Relaxed structures: R-3m RbLaO2(10-14) on P42/mnm TiO2(110)

2 cells of RbLaO2(10-14) on 3 of TiO2(110), with [1-210] along [1-11]; the film is strained by +3.8% and −4.3% in the plane and +0.0% along its normal. The learned potential PET-MAD placed the film on the substrate, for up to three pairs of terminations. DFT then relaxed up to 6 Å on each side of the interface, with the rest of the substrate held and the rest of the film rigid, and the same atoms of each slab alone.

The interface (14 La, 100 O, 14 Rb and 36 Ti atoms), relaxed in r2SCAN+rVV10:
164
Lattice="2.9574 6.4877 0 -5.9148 6.4877 0 0 0 50.4" pbc="T T F"
O -5.905 6.484 6.519
O -2.947 6.484 6.519
O 0.01 6.484 6.519
O -1.474 2.026 7.647
Ti -4.418 6.491 7.581
Ti -1.461 6.491 7.581
Ti 1.497 6.491 7.581
O -4.431 8.514 7.647
O -1.474 8.514 7.647
O -1.473 4.46 7.653
O 1.485 4.46 7.653
O -1.473 10.948 7.653
Ti -2.954 3.245 7.975
Ti 0.004 3.245 7.975
Ti -2.954 9.732 7.975
O 0 0.003 9.058
O -2.957 6.491 9.058
O 0 6.491 9.058
O 0 3.242 9.772
O -2.957 9.73 9.772
O 0 9.73 9.772
Ti -5.903 6.487 10.91
Ti -2.946 6.487 10.91
Ti 0.012 6.487 10.91
O -4.437 5.187 11.018
O -1.48 5.187 11.018
O 1.478 5.187 11.018
O -4.437 7.786 11.019
O -1.479 7.786 11.019
O 1.478 7.786 11.019
Ti -1.479 3.243 11.13
Ti 1.478 3.243 11.13
Ti -1.479 9.731 11.13
O -2.957 3.244 12.306
O 0 3.244 12.306
O -2.957 9.732 12.306
O 0 0 13.01
O -2.957 6.488 13.01
O 0 6.488 13.01
O -1.479 1.974 14.28
Ti -2.957 3.244 14.28
Ti 0 3.244 14.28
O -1.479 4.514 14.28
O 1.479 4.514 14.28
Ti -4.436 6.488 14.28
Ti -1.479 6.488 14.28
Ti 1.479 6.488 14.28
O -4.436 8.462 14.28
O -1.479 8.462 14.28
Ti -2.957 9.732 14.28
O -1.479 11.001 14.28
O 0 0 15.55
O -2.957 6.488 15.55
O 0 6.488 15.55
O -2.957 3.244 16.254
O 0 3.244 16.254
O -2.957 9.732 16.254
Ti 0 0 17.524
Ti -1.479 3.244 17.524
Ti 1.479 3.244 17.524
O -4.436 5.218 17.524
O -1.479 5.218 17.524
O 1.479 5.218 17.524
Ti -2.957 6.488 17.524
Ti 0 6.488 17.524
O -4.436 7.758 17.524
O -1.479 7.758 17.524
O 1.479 7.758 17.524
Ti -1.479 9.732 17.524
O -2.957 3.244 18.794
O 0 3.244 18.794
O -2.957 9.732 18.794
O 0 0 19.498
O -2.957 6.488 19.498
O 0 6.488 19.498
Ti -4.433 6.476 20.589
O -1.472 1.959 20.772
Ti -0.008 3.215 20.836
O -1.483 4.517 20.787
O 1.485 4.514 20.783
Ti -1.398 6.494 20.811
Ti 1.394 6.46 20.786
O -4.435 8.44 20.776
O -1.483 8.447 20.774
Ti -2.955 9.719 20.803
O -1.476 11.013 20.787
Ti -2.945 3.249 20.854
O -5.911 6.486 22.024
O 0.003 6.475 22.023
O -2.954 6.494 22.056
O -2.952 9.704 22.738
O -0.016 3.206 22.762
O 0.017 9.698 22.76
Ti 2.934 6.444 23.788
Ti -2.919 6.514 23.836
Ti -4.423 9.677 24.114
Ti -1.493 9.757 24.114
Ti -1.465 3.167 24.18
O 1.541 5.216 24.233
O -4.438 5.255 24.194
O -4.452 7.677 24.212
O -1.564 5.223 24.31
O -1.479 7.683 24.286
O 1.532 7.674 24.313
Ti -0.004 6.381 24.648
O 0.032 3.25 25.282
O -2.943 9.668 25.266
O -0.03 9.72 25.294
O -0.023 6.338 26.39
Rb 0.122 0.835 27.088
La -0.935 8.573 27.446
Rb 1.59 3.955 27.495
La -2.328 5.073 27.481
O -1.733 2.908 27.828
O -2.975 7.395 27.767
O -1.508 10.806 27.841
O -2.384 5.302 29.879
O -1.05 8.509 29.897
Rb 0.536 6.025 30.231
La -3.247 7.58 30.151
La -1.707 10.832 30.241
Rb -1.018 2.737 30.317
O -3.951 9.912 30.425
O -5.481 6.617 30.459
O -3.393 7.662 32.675
O -1.914 10.905 32.675
Rb -1.941 5.106 32.906
La -5.636 6.721 32.903
Rb -0.462 8.349 32.906
La -4.157 9.965 32.903
O -0.487 2.54 33.131
O 0.992 5.784 33.131
O 0.092 0.294 35.364
O 1.571 3.538 35.364
La -0.672 2.597 35.592
La 0.806 5.841 35.592
Rb -2.892 7.469 35.595
Rb -1.413 10.713 35.595
O -1.438 4.904 35.82
O 0.041 8.148 35.82
O -0.859 2.657 38.053
O 0.62 5.901 38.053
La -1.623 4.961 38.28
Rb -5.322 6.589 38.283
La -0.145 8.205 38.28
Rb -3.843 9.833 38.283
O -2.389 7.267 38.508
O -0.91 10.511 38.508
O -1.797 5.042 40.742
O -0.318 8.286 40.742
Rb -0.377 2.492 40.928
Rb 1.102 5.736 40.928
La -2.541 7.33 41
La -1.062 10.574 41
O -4.8 6.401 41.199
O -3.321 9.645 41.199
O -2.782 7.439 43.378
O -1.303 10.683 43.378
La -5.074 6.519 43.554
La -3.595 9.763 43.554
O 0.201 2.276 43.652
O 1.68 5.52 43.652
Rb -1.311 4.848 43.834
Rb 0.168 8.092 43.834

The strained slab of R-3m RbLaO2(10-14) alone (14 La, 28 O and 14 Rb atoms), relaxed in r2SCAN+rVV10:
56
Lattice="2.9574 6.4877 0 -5.9148 6.4877 0 0 0 30.24" pbc="T T F"
Rb 0.075 0.242 6.931
Rb 1.554 3.486 6.931
O -1.432 2.81 7.05
O 0.046 6.054 7.05
La -2.083 5.062 7.159
La -0.604 8.306 7.159
O -2.879 7.378 7.316
O -1.4 10.622 7.316
O -2.339 5.175 9.494
O -0.86 8.419 9.494
La -3.132 7.488 9.719
La -1.653 10.732 9.719
Rb -0.871 2.61 9.787
Rb 0.608 5.853 9.787
O -5.35 6.533 9.951
O -3.871 9.777 9.951
O -3.294 7.554 12.203
O -1.815 10.798 12.203
Rb -1.842 4.999 12.433
La -5.537 6.614 12.43
Rb -0.363 8.242 12.433
La -4.058 9.858 12.43
O -0.388 2.433 12.659
O 1.091 5.677 12.659
O -5.724 6.674 14.891
O -4.245 9.918 14.891
La -0.573 2.49 15.119
La 0.905 5.734 15.119
Rb -2.793 7.362 15.122
Rb -1.315 10.606 15.122
O -1.339 4.797 15.347
O 0.14 8.04 15.347
O -0.76 2.55 17.58
O 0.718 5.794 17.58
La -1.525 4.854 17.808
Rb -5.223 6.482 17.811
La -0.046 8.098 17.808
Rb -3.744 9.726 17.811
O -2.29 7.16 18.036
O -0.812 10.404 18.036
O -1.698 4.935 20.269
O -0.219 8.179 20.269
Rb -0.278 2.385 20.456
Rb 1.2 5.629 20.456
La -2.442 7.223 20.527
La -0.963 10.467 20.527
O -4.701 6.294 20.726
O -3.222 9.538 20.726
O -2.683 7.332 22.905
O -1.204 10.576 22.905
La -4.975 6.413 23.081
La -3.496 9.656 23.081
O 0.3 2.17 23.179
O 1.779 5.413 23.179
Rb -1.212 4.741 23.362
Rb 0.267 7.985 23.362
